Relaxed structures from a DFT study of Rh on Ag's site in Ag (Fm-3m)

They can include metastable forms and reference structures, such as a clean host or a free molecule. Learned potentials proposed many of the starting structures, and made any amorphous part.

A periodic cell (Ag215Rh), relaxed in r2SCAN:
216
Lattice="0 12.314 12.314 12.314 0 12.314 12.314 12.314 0" pbc="T T T"
Rh 0 0 0
Ag 2.027 2.027 0
Ag 4.095 4.095 0
Ag 6.157 6.157 0
Ag 8.219 8.219 0
Ag 10.287 10.287 0
Ag 2.027 0 2.027
Ag 0 2.027 2.027
Ag 12.314 10.287 2.027
Ag 10.287 12.314 2.027
Ag 6.155 4.103 2.051
Ag 4.103 6.155 2.051
Ag 8.211 6.159 2.051
Ag 6.159 8.211 2.051
Ag 4.095 0 4.095
Ag 6.155 2.051 4.103
Ag 0 4.095 4.095
Ag 4.103 4.103 4.103
Ag 8.21 4.104 4.104
Ag 2.051 6.155 4.103
Ag 6.157 6.157 4.104
Ag 10.263 6.159 4.103
Ag 4.104 8.21 4.104
Ag 8.211 8.211 4.103
Ag 12.314 8.219 4.095
Ag 6.159 10.263 4.103
Ag 10.266 10.266 4.099
Ag 14.362 10.266 4.099
Ag 8.219 12.314 4.095
Ag 12.314 12.314 4.11
Ag 10.266 14.362 4.099
Ag 14.362 14.362 4.099
Ag 6.157 0 6.157
Ag 4.103 2.051 6.155
Ag 8.211 2.051 6.159
Ag 2.051 4.103 6.155
Ag 6.157 4.104 6.157
Ag 10.263 4.103 6.159
Ag 0 6.157 6.157
Ag 4.104 6.157 6.157
Ag 8.21 6.157 6.157
Ag 12.314 6.157 6.157
Ag 2.051 8.211 6.159
Ag 6.157 8.21 6.157
Ag 10.263 8.211 6.155
Ag 14.365 8.211 6.155
Ag 4.103 10.263 6.159
Ag 8.211 10.263 6.155
Ag 12.314 10.261 6.157
Ag 16.417 10.263 6.155
Ag 6.157 12.314 6.157
Ag 10.261 12.314 6.157
Ag 14.366 12.314 6.157
Ag 8.211 14.365 6.155
Ag 12.314 14.366 6.157
Ag 10.263 16.417 6.155
Ag 8.219 0 8.219
Ag 6.159 2.051 8.211
Ag 4.104 4.104 8.21
Ag 8.211 4.103 8.211
Ag 12.314 4.095 8.219
Ag 2.051 6.159 8.211
Ag 6.157 6.157 8.21
Ag 10.263 6.155 8.211
Ag 14.365 6.155 8.211
Ag 0 8.219 8.219
Ag 4.103 8.211 8.211
Ag 8.21 8.21 8.21
Ag 12.314 8.209 8.209
Ag 16.418 8.21 8.21
Ag 6.155 10.263 8.211
Ag 10.262 10.262 8.209
Ag 14.366 10.262 8.209
Ag 18.473 10.263 8.211
Ag 4.095 12.314 8.219
Ag 8.209 12.314 8.209
Ag 12.314 12.314 8.21
Ag 16.419 12.314 8.209
Ag 6.155 14.365 8.211
Ag 10.262 14.366 8.209
Ag 14.366 14.366 8.209
Ag 8.21 16.418 8.21
Ag 12.314 16.419 8.209
Ag 10.263 18.473 8.211
Ag 10.287 0 10.287
Ag 12.314 2.027 10.287
Ag 6.159 4.103 10.263
Ag 10.266 4.099 10.266
Ag 14.362 4.099 10.266
Ag 4.103 6.159 10.263
Ag 8.211 6.155 10.263
Ag 12.314 6.157 10.261
Ag 16.417 6.155 10.263
Ag 6.155 8.211 10.263
Ag 10.262 8.209 10.262
Ag 14.366 8.209 10.262
Ag 18.473 8.211 10.263
Ag 0 10.287 10.287
Ag 4.099 10.266 10.266
Ag 8.209 10.262 10.262
Ag 12.314 10.262 10.262
Ag 16.419 10.262 10.262
Ag 20.529 10.266 10.266
Ag 2.027 12.314 10.287
Ag 6.157 12.314 10.261
Ag 10.262 12.314 10.262
Ag 14.366 12.314 10.262
Ag 18.471 12.314 10.261
Ag 4.099 14.362 10.266
Ag 8.209 14.366 10.262
Ag 12.314 14.366 10.262
Ag 16.419 14.366 10.262
Ag 20.529 14.362 10.266
Ag 6.155 16.417 10.263
Ag 10.262 16.419 10.262
Ag 14.366 16.419 10.262
Ag 8.211 18.473 10.263
Ag 12.314 18.471 10.261
Ag 10.266 20.529 10.266
Ag 14.362 20.529 10.266
Ag 10.287 2.027 12.314
Ag 8.219 4.095 12.314
Ag 12.314 4.11 12.314
Ag 6.157 6.157 12.314
Ag 10.261 6.157 12.314
Ag 14.366 6.157 12.314
Ag 4.095 8.219 12.314
Ag 8.209 8.209 12.314
Ag 12.314 8.21 12.314
Ag 16.419 8.209 12.314
Ag 2.027 10.287 12.314
Ag 6.157 10.261 12.314
Ag 10.262 10.262 12.314
Ag 14.366 10.262 12.314
Ag 18.471 10.261 12.314
Ag 4.11 12.314 12.314
Ag 8.21 12.314 12.314
Ag 12.314 12.314 12.314
Ag 16.418 12.314 12.314
Ag 20.518 12.314 12.314
Ag 6.157 14.366 12.314
Ag 10.262 14.366 12.314
Ag 14.366 14.366 12.314
Ag 18.471 14.366 12.314
Ag 8.209 16.419 12.314
Ag 12.314 16.418 12.314
Ag 16.419 16.419 12.314
Ag 10.261 18.471 12.314
Ag 14.366 18.471 12.314
Ag 12.314 20.518 12.314
Ag 10.266 4.099 14.362
Ag 14.362 4.099 14.362
Ag 8.211 6.155 14.365
Ag 12.314 6.157 14.366
Ag 6.155 8.211 14.365
Ag 10.262 8.209 14.366
Ag 14.366 8.209 14.366
Ag 4.099 10.266 14.362
Ag 8.209 10.262 14.366
Ag 12.314 10.262 14.366
Ag 16.419 10.262 14.366
Ag 20.529 10.266 14.362
Ag 6.157 12.314 14.366
Ag 10.262 12.314 14.366
Ag 14.366 12.314 14.366
Ag 18.471 12.314 14.366
Ag 4.099 14.362 14.362
Ag 8.209 14.366 14.366
Ag 12.314 14.366 14.366
Ag 16.419 14.366 14.366
Ag 20.529 14.362 14.362
Ag 10.262 16.419 14.366
Ag 14.366 16.419 14.366
Ag 18.473 16.417 14.365
Ag 12.314 18.471 14.366
Ag 16.417 18.473 14.365
Ag 10.266 20.529 14.362
Ag 14.362 20.529 14.362
Ag 10.263 6.155 16.417
Ag 8.21 8.21 16.418
Ag 12.314 8.209 16.419
Ag 6.155 10.263 16.417
Ag 10.262 10.262 16.419
Ag 14.366 10.262 16.419
Ag 8.209 12.314 16.419
Ag 12.314 12.314 16.418
Ag 16.419 12.314 16.419
Ag 10.262 14.366 16.419
Ag 14.366 14.366 16.419
Ag 18.473 14.365 16.417
Ag 12.314 16.419 16.419
Ag 16.418 16.418 16.418
Ag 20.525 16.416 16.416
Ag 14.365 18.473 16.417
Ag 18.471 18.471 16.418
Ag 16.416 20.525 16.416
Ag 10.263 8.211 18.473
Ag 8.211 10.263 18.473
Ag 12.314 10.261 18.471
Ag 10.261 12.314 18.471
Ag 14.366 12.314 18.471
Ag 12.314 14.366 18.471
Ag 16.417 14.365 18.473
Ag 14.365 16.417 18.473
Ag 18.471 16.418 18.471
Ag 16.418 18.471 18.471
Ag 20.524 18.471 18.471
Ag 18.471 20.524 18.471
Ag 10.266 10.266 20.529
Ag 14.362 10.266 20.529
Ag 12.314 12.314 20.518
Ag 10.266 14.362 20.529
Ag 14.362 14.362 20.529
Ag 16.416 16.416 20.525
Ag 18.471 18.471 20.524
Ag 20.525 20.525 20.525
